RbAgSeTe2 (C2/c)

RbAgSeTe2 was modelled from RbAuSeS2 (C2/c; itself a constructed crystal) by replacing S by Te, then replacing Au by Ag.

The geometry is from r2SCAN (our DFT code, 500 eV cutoff) under symmetry constraints. Values from PBEsol (our DFT code) and the machine-learned potential MACE-MPA-0 follow a separate relaxation.

Computing times, on virtual CPUs of a shared AMD EPYC server
Method | k-points | One run
r2SCAN (our DFT code) | 6×6×4 | 2.3 min on 1 CPU
PBEsol (our DFT code) | 6×6×4 | 2.1 min on 1 CPU
r2SCAN+D4+SOC (our DFT code) | 6×6×4 | 87 s on 6 CPUs
SCAN+rVV10 (VASP) | 6×6×4 | not given
HSE06 (VASP) | 6×6×4 | not given
MACE-MPA-0 | n/a | under 1 s on 1 CPU
One run is the wall time to compute the 10-atom cell from scratch, at fixed geometry with those k-points, plus any analysis of its bands, orbitals and charges, which differs between methods. HSE06 (VASP) takes its exact exchange from every second k-point along each axis.

An atom moved by 1.2 Å as the cell relaxed, so its bonds may not be those that it was built with. The density of states is a broadened average over interpolated bands, and can be 20% or more from the value at the Fermi level itself.

The crystal is monoclinic (C2/c). Its primitive cell in extended XYZ format, in Å:
10
Lattice="3.512 -5.5842 0.1058 3.512 5.5842 0.1058 -2.1377 0 8.4368" pbc="T T T"
Te 4.019 -0.525 4.891
Te 0.867 0.525 3.757
Te -0.202 -0.525 7.975
Te 5.088 0.525 0.673
Se 1.909 3.518 6.433
Se 2.978 -3.518 2.215
Rb 1.909 -3.181 6.433
Rb 2.978 3.181 2.215
Ag 1.909 0.485 6.433
Ag 2.978 -0.485 2.215

Property | r2SCAN | PBEsol | MACE-MPA-0
Formation energy (eV/atom) | −0.456 | −0.355 | −0.419
Volume per atom (Å³) | 33.34 | 31.62 | 34.22
Bulk modulus (GPa) | n/a | 28 | 23
Density of states at E_F (states/eV per atom) | 0.14 | 0.24 | n/a
Shear modulus (GPa) | n/a | 7 | 7
Debye temperature from elasticity (K) | n/a | 123 | 123

It has no band gap in r2SCAN, and the states at the Fermi level are mainly Te p and Se p. The hybrid HSE06 in our DFT code has no result, as it relaxes the crystal to another structure.

At 0 K, r2SCAN finds no imaginary vibration at the zone centre, though MACE-MPA-0 finds a vibration that is very soft or unstable.